Relaxed structures: P-4m2 InGaSb2(001) [zincblende (100)] on Fd-3m Ge(100)

4 cells of InGaSb2(001) on 5 of Ge(100), with [010] along [01-3]; the film is strained by +0.6% and +0.6% in the plane and −0.7% along its normal. The learned potential PET-MAD placed the film on the substrate, for up to three pairs of terminations. DFT then relaxed up to 6 Å on each side of the interface, with the rest of the substrate held and the rest of the film rigid, and the same atoms of each slab alone.

The interface (16 Ga, 80 Ge, 10 H, 16 In and 32 Sb atoms), relaxed in r2SCAN+rVV10:
154
Lattice="4.0008 8.0016 0 -8.0016 4.0008 0 0 0 60.48" pbc="T T F"
H -2.807 2.016 6.708
H -1.188 2.007 6.713
H -6.807 6.016 6.708
H -5.189 6.008 6.713
H -2.807 6.016 6.708
H -1.188 6.008 6.713
H 1.194 6.016 6.708
H 2.812 6.008 6.713
H -2.807 10.017 6.708
H -1.188 10.009 6.713
Ge -3.996 2.009 7.652
Ge 0.005 2.009 7.652
Ge -3.996 6.01 7.652
Ge 0.005 6.01 7.652
Ge -3.996 10.011 7.652
Ge 0.003 0.008 9.03
Ge -3.997 4.009 9.03
Ge 0.003 4.009 9.03
Ge -3.997 8.01 9.03
Ge 0.003 8.01 9.03
Ge -5.998 4.005 10.439
Ge -1.997 4.005 10.439
Ge 2.004 4.005 10.439
Ge -1.997 8.006 10.439
Ge 2.004 8.006 10.439
Ge -1.999 2.005 11.86
Ge -6 6.005 11.86
Ge -1.999 6.005 11.86
Ge 2.001 6.005 11.86
Ge -2 10.006 11.86
Ge -4.001 2 13.277
Ge 0 2 13.277
Ge -4.001 6.001 13.277
Ge 0 6.001 13.277
Ge -4.001 10.002 13.277
Ge 0 0 14.691
Ge -4.001 4.001 14.691
Ge 0 4.001 14.691
Ge -4.001 8.002 14.691
Ge 0 8.002 14.691
Ge -6.001 4.001 16.105
Ge -2 4.001 16.105
Ge 2 4.001 16.105
Ge -2 8.002 16.105
Ge 2 8.002 16.105
Ge -2 2 17.52
Ge -6.001 6.001 17.52
Ge -2 6.001 17.52
Ge 2 6.001 17.52
Ge -2 10.002 17.52
Ge -4.001 2 18.934
Ge 0 2 18.934
Ge -4.001 6.001 18.934
Ge 0 6.001 18.934
Ge -4.001 10.002 18.934
Ge 0 0 20.349
Ge -4.001 4.001 20.349
Ge 0 4.001 20.349
Ge -4.001 8.002 20.349
Ge 0 8.002 20.349
Ge -6.001 4.001 21.764
Ge -2 4.001 21.764
Ge 2 4.001 21.764
Ge -2 8.002 21.764
Ge 2 8.002 21.764
Ge -2 2 23.178
Ge -6.001 6.001 23.178
Ge -2 6.001 23.178
Ge 2 6.001 23.178
Ge -2 10.002 23.178
Ge 0.004 2.08 24.555
Ge -3.982 5.941 24.62
Ge -0.02 6.103 24.605
Ge -3.995 9.909 24.557
Ge -0.013 9.967 24.633
Ge -4.006 11.99 25.77
Ge 0.005 4.115 25.969
Ge -3.978 3.933 26.074
Ge -3.948 7.924 26.052
Ge -0.033 8.036 26.184
Ge -6.129 4.011 27.277
Ge 2.154 7.977 27.344
Ge 2.002 4.054 27.372
Ge -1.922 3.95 27.483
Ge -2.061 7.934 27.721
Ge -6.551 6.027 28.599
Ge -1.116 1.93 28.69
Ge 2.688 6.016 28.731
Ge -2.766 10.145 28.794
Ge -2.442 5.753 29.041
Ga -4.775 5.68 30.238
Ga 1.257 6.849 30.515
Sb -5.902 3.369 31.125
Sb -2.066 1.318 31.158
Sb -0.652 5.199 31.152
Sb -4.09 7.941 31.36
In -0.023 0.265 32.818
In -4.093 2.308 32.959
In 1.737 4.32 32.997
In -2.331 6.513 33.002
Sb 0.748 2.308 34.64
Sb -3.21 4.405 34.642
Sb 2.76 6.415 34.618
Sb -1.171 8.39 34.694
Ga -1.205 3.401 36.134
Ga -5.206 5.401 36.134
Ga 0.795 7.402 36.134
Ga -3.206 9.402 36.134
Sb -2.205 1.401 37.61
Sb -6.206 3.401 37.61
Sb -0.205 5.401 37.61
Sb -4.206 7.402 37.61
In -0.205 0.4 39.306
In -4.206 2.401 39.306
In 1.795 4.401 39.306
In -2.205 6.401 39.306
Sb 0.795 2.401 41.003
Sb -3.206 4.401 41.003
Sb 2.796 6.402 41.003
Sb -1.205 8.402 41.003
Ga -1.205 3.401 42.479
Ga -5.206 5.401 42.479
Ga 0.795 7.402 42.479
Ga -3.206 9.402 42.479
Sb -2.205 1.401 43.956
Sb -6.206 3.401 43.956
Sb -0.205 5.401 43.956
Sb -4.206 7.402 43.956
In -0.205 0.4 45.652
In -4.206 2.401 45.652
In 1.795 4.401 45.652
In -2.205 6.401 45.652
Sb 0.795 2.401 47.348
Sb -3.206 4.401 47.348
Sb 2.796 6.402 47.348
Sb -1.205 8.402 47.348
Ga -1.205 3.401 48.825
Ga -5.206 5.401 48.825
Ga 0.795 7.402 48.825
Ga -3.206 9.402 48.825
Sb -2.208 1.406 50.279
Sb -6.211 3.402 50.279
Sb -0.209 5.403 50.279
Sb -4.208 7.407 50.279
In -0.207 0.402 51.999
In -4.21 2.401 51.999
In 1.791 4.401 51.999
In -2.208 6.403 51.999
Sb 1.039 2.279 53.769
Ga -1.203 3.399 53.791
Sb -3.445 4.52 53.767
Sb 2.556 6.52 53.767
Sb -0.961 8.28 53.769
Ga -3.203 9.4 53.791

The strained slab of P-4m2 InGaSb2(001) [zincblende (100)] alone (16 Ga, 16 In and 32 Sb atoms), relaxed in r2SCAN+rVV10:
64
Lattice="4.0008 8.0016 0 -8.0016 4.0008 0 0 0 35.84" pbc="T T F"
Sb -2.065 1.674 6.586
Sb -0.326 5.153 6.586
Ga -5.196 5.414 6.596
Ga 0.806 7.414 6.596
Sb -4.066 7.675 6.587
Sb -2.327 11.154 6.586
In -0.197 0.411 8.386
In -4.197 2.411 8.385
In 1.803 4.411 8.385
In -2.197 6.412 8.386
Sb 0.804 2.41 10.099
Sb -3.199 4.411 10.099
Sb 2.802 6.412 10.099
Sb -1.196 8.411 10.099
Ga -1.2 3.406 11.575
Ga -5.201 5.407 11.575
Ga 0.801 7.407 11.575
Ga -3.2 9.408 11.575
Sb -2.2 1.406 13.051
Sb -6.201 3.406 13.051
Sb -0.2 5.407 13.051
Sb -4.2 7.407 13.051
In -0.2 0.406 14.747
In -4.2 2.406 14.747
In 1.801 4.406 14.747
In -2.2 6.407 14.747
Sb 0.801 2.406 16.444
Sb -3.2 4.407 16.444
Sb 2.801 6.407 16.444
Sb -1.2 8.407 16.444
Ga -1.2 3.406 17.92
Ga -5.201 5.407 17.92
Ga 0.801 7.407 17.92
Ga -3.2 9.408 17.92
Sb -2.2 1.406 19.397
Sb -6.201 3.406 19.397
Sb -0.2 5.407 19.397
Sb -4.2 7.407 19.397
In -0.2 0.406 21.093
In -4.2 2.406 21.093
In 1.801 4.406 21.093
In -2.2 6.407 21.093
Sb 0.801 2.406 22.789
Sb -3.2 4.407 22.789
Sb 2.801 6.407 22.789
Sb -1.2 8.407 22.789
Ga -1.2 3.406 24.266
Ga -5.201 5.407 24.266
Ga 0.801 7.407 24.266
Ga -3.2 9.408 24.266
Sb -2.202 1.412 25.72
Sb -6.205 3.408 25.719
Sb -0.204 5.408 25.719
Sb -4.203 7.413 25.72
In -0.202 0.407 27.44
In -4.204 2.406 27.44
In 1.797 4.407 27.44
In -2.203 6.409 27.44
Sb 1.045 2.284 29.21
Ga -1.197 3.405 29.232
Sb -3.44 4.525 29.208
Sb 2.562 6.526 29.208
Sb -0.956 8.285 29.21
Ga -3.198 9.406 29.232

The interface (16 Ga, 80 Ge, 10 H, 16 In and 32 Sb atoms), relaxed in r2SCAN+rVV10:
154
Lattice="4.0008 8.0016 0 -8.0016 4.0008 0 0 0 60.48" pbc="T T F"
H -2.807 2.016 6.781
H -1.188 2.007 6.786
H -6.807 6.016 6.781
H -5.189 6.008 6.786
H -2.807 6.016 6.781
H -1.188 6.008 6.786
H 1.194 6.016 6.781
H 2.812 6.008 6.786
H -2.807 10.017 6.781
H -1.188 10.009 6.786
Ge -3.996 2.009 7.725
Ge 0.005 2.009 7.725
Ge -3.996 6.01 7.725
Ge 0.005 6.01 7.725
Ge -3.996 10.011 7.725
Ge 0.003 0.008 9.103
Ge -3.997 4.009 9.103
Ge 0.003 4.009 9.103
Ge -3.997 8.01 9.103
Ge 0.003 8.01 9.103
Ge -5.998 4.005 10.512
Ge -1.997 4.005 10.512
Ge 2.004 4.005 10.512
Ge -1.997 8.006 10.512
Ge 2.004 8.006 10.512
Ge -1.999 2.005 11.933
Ge -6 6.005 11.933
Ge -1.999 6.005 11.933
Ge 2.001 6.005 11.933
Ge -2 10.006 11.933
Ge -4.001 2 13.349
Ge 0 2 13.349
Ge -4.001 6.001 13.349
Ge 0 6.001 13.349
Ge -4.001 10.002 13.349
Ge 0 0 14.764
Ge -4.001 4.001 14.764
Ge 0 4.001 14.764
Ge -4.001 8.002 14.764
Ge 0 8.002 14.764
Ge -6.001 4.001 16.178
Ge -2 4.001 16.178
Ge 2 4.001 16.178
Ge -2 8.002 16.178
Ge 2 8.002 16.178
Ge -2 2 17.593
Ge -6.001 6.001 17.593
Ge -2 6.001 17.593
Ge 2 6.001 17.593
Ge -2 10.002 17.593
Ge -4.001 2 19.007
Ge 0 2 19.007
Ge -4.001 6.001 19.007
Ge 0 6.001 19.007
Ge -4.001 10.002 19.007
Ge 0 0 20.422
Ge -4.001 4.001 20.422
Ge 0 4.001 20.422
Ge -4.001 8.002 20.422
Ge 0 8.002 20.422
Ge -6.001 4.001 21.836
Ge -2 4.001 21.836
Ge 2 4.001 21.836
Ge -2 8.002 21.836
Ge 2 8.002 21.836
Ge -2 2 23.251
Ge -6.001 6.001 23.251
Ge -2 6.001 23.251
Ge 2 6.001 23.251
Ge -2 10.002 23.251
Ge -4.005 2.093 24.64
Ge -0.005 5.925 24.626
Ge 0.02 1.895 24.67
Ge -4.019 6.057 24.687
Ge -3.989 10.021 24.712
Ge 0.005 8.011 25.858
Ge -0.011 3.885 26.024
Ge -4.056 4.086 26.133
Ge -4.011 8.045 26.155
Ge -3.972 11.965 26.244
Ge -1.994 3.963 27.443
Ge -1.864 7.952 27.378
Ge 1.86 8.047 27.424
Ge 1.923 4.025 27.53
Ge -5.965 4.056 27.785
Ge -1.339 5.947 28.701
Ge 1.199 6.058 28.748
Ge -2.705 2.01 28.793
Ge -1.24 9.854 28.853
Ge -5.696 6.222 29.116
In -3.262 6.382 30.399
In -1.261 1.137 30.783
Sb 0.795 2.9 31.34
Sb 2.038 6.464 31.328
Sb -1.963 8.742 31.308
Sb -4.007 3.981 31.565
Ga 0.045 7.585 32.779
Ga -3.851 9.647 32.941
Ga -5.662 5.487 33
Ga -1.953 3.62 33.079
Sb -2.787 1.445 34.413
Sb -0.782 5.581 34.41
Sb -4.754 7.572 34.434
Sb -6.824 3.588 34.466
In -0.797 0.529 36.135
In -4.798 2.53 36.135
In 1.203 4.53 36.135
In -2.798 6.53 36.135
Sb 0.203 2.53 37.831
Sb -3.798 4.53 37.831
Sb 2.203 6.53 37.831
Sb -1.798 8.531 37.831
Ga -1.798 3.53 39.308
Ga -5.798 5.53 39.308
Ga 0.203 7.531 39.308
Ga -3.798 9.531 39.308
Sb -2.798 1.529 40.784
Sb -6.799 3.53 40.784
Sb -0.798 5.53 40.784
Sb -4.798 7.531 40.784
In -0.797 0.529 42.48
In -4.798 2.53 42.48
In 1.203 4.53 42.48
In -2.798 6.53 42.48
Sb 0.203 2.53 44.177
Sb -3.798 4.53 44.177
Sb 2.203 6.53 44.177
Sb -1.798 8.531 44.177
Ga -1.798 3.53 45.653
Ga -5.798 5.53 45.653
Ga 0.203 7.531 45.653
Ga -3.798 9.531 45.653
Sb -2.798 1.529 47.13
Sb -6.799 3.53 47.13
Sb -0.798 5.53 47.13
Sb -4.798 7.531 47.13
In -0.797 0.529 48.826
In -4.798 2.53 48.826
In 1.203 4.53 48.826
In -2.798 6.53 48.826
Sb 0.216 2.546 50.513
Sb -3.802 4.509 50.509
Sb 2.2 6.509 50.509
Sb -1.784 8.547 50.513
Ga -1.794 3.526 52.03
Ga -5.794 5.521 52.029
Ga 0.208 7.522 52.029
Ga -3.795 9.527 52.03
Sb -2.395 1.327 53.563
Sb -7.186 3.722 53.564
Sb -1.185 5.722 53.564
Sb -4.395 7.329 53.563
In -4.796 2.512 53.715
In 1.205 4.512 53.715

The strained slab of P-4m2 InGaSb2(001) [zincblende (100)] alone (16 Ga, 16 In and 32 Sb atoms), relaxed in r2SCAN+rVV10:
64
Lattice="4.0008 8.0016 0 -8.0016 4.0008 0 0 0 35.84" pbc="T T F"
In -0.796 0.518 6.565
In -2.796 6.519 6.561
Sb 0.417 2.942 6.775
Sb -4.008 4.094 6.77
Sb 1.993 6.094 6.774
Sb -1.583 8.944 6.771
Ga -1.797 3.518 8.352
Ga -5.795 5.518 8.352
Ga 0.204 7.519 8.352
Ga -3.796 9.519 8.352
Sb -2.78 1.509 9.874
Sb -6.812 3.525 9.874
Sb -0.811 5.525 9.874
Sb -4.781 7.51 9.874
In -0.796 0.515 11.57
In -4.797 2.515 11.57
In 1.204 4.516 11.57
In -2.797 6.516 11.57
Sb 0.204 2.515 13.266
Sb -3.797 4.516 13.266
Sb 2.204 6.516 13.266
Sb -1.797 8.517 13.266
Ga -1.797 3.516 14.743
Ga -5.797 5.516 14.743
Ga 0.204 7.516 14.743
Ga -3.797 9.517 14.743
Sb -2.797 1.515 16.219
Sb -6.798 3.516 16.219
Sb -0.796 5.516 16.219
Sb -4.797 7.516 16.219
In -0.796 0.515 17.915
In -4.797 2.515 17.915
In 1.204 4.516 17.915
In -2.797 6.516 17.915
Sb 0.204 2.515 19.612
Sb -3.797 4.516 19.612
Sb 2.204 6.516 19.612
Sb -1.797 8.517 19.612
Ga -1.797 3.516 21.088
Ga -5.797 5.516 21.088
Ga 0.204 7.516 21.088
Ga -3.797 9.517 21.088
Sb -2.797 1.515 22.565
Sb -6.798 3.516 22.565
Sb -0.796 5.516 22.565
Sb -4.797 7.516 22.565
In -0.796 0.515 24.261
In -4.797 2.515 24.261
In 1.204 4.516 24.261
In -2.797 6.516 24.261
Sb 0.217 2.532 25.948
Sb -3.8 4.495 25.944
Sb 2.201 6.495 25.944
Sb -1.783 8.533 25.948
Ga -1.793 3.511 27.465
Ga -5.792 5.507 27.464
Ga 0.209 7.508 27.464
Ga -3.794 9.513 27.465
Sb -2.393 1.313 28.998
Sb -7.185 3.707 28.999
Sb -1.184 5.708 28.999
Sb -4.394 7.314 28.998
In -4.795 2.498 29.149
In 1.206 4.498 29.149
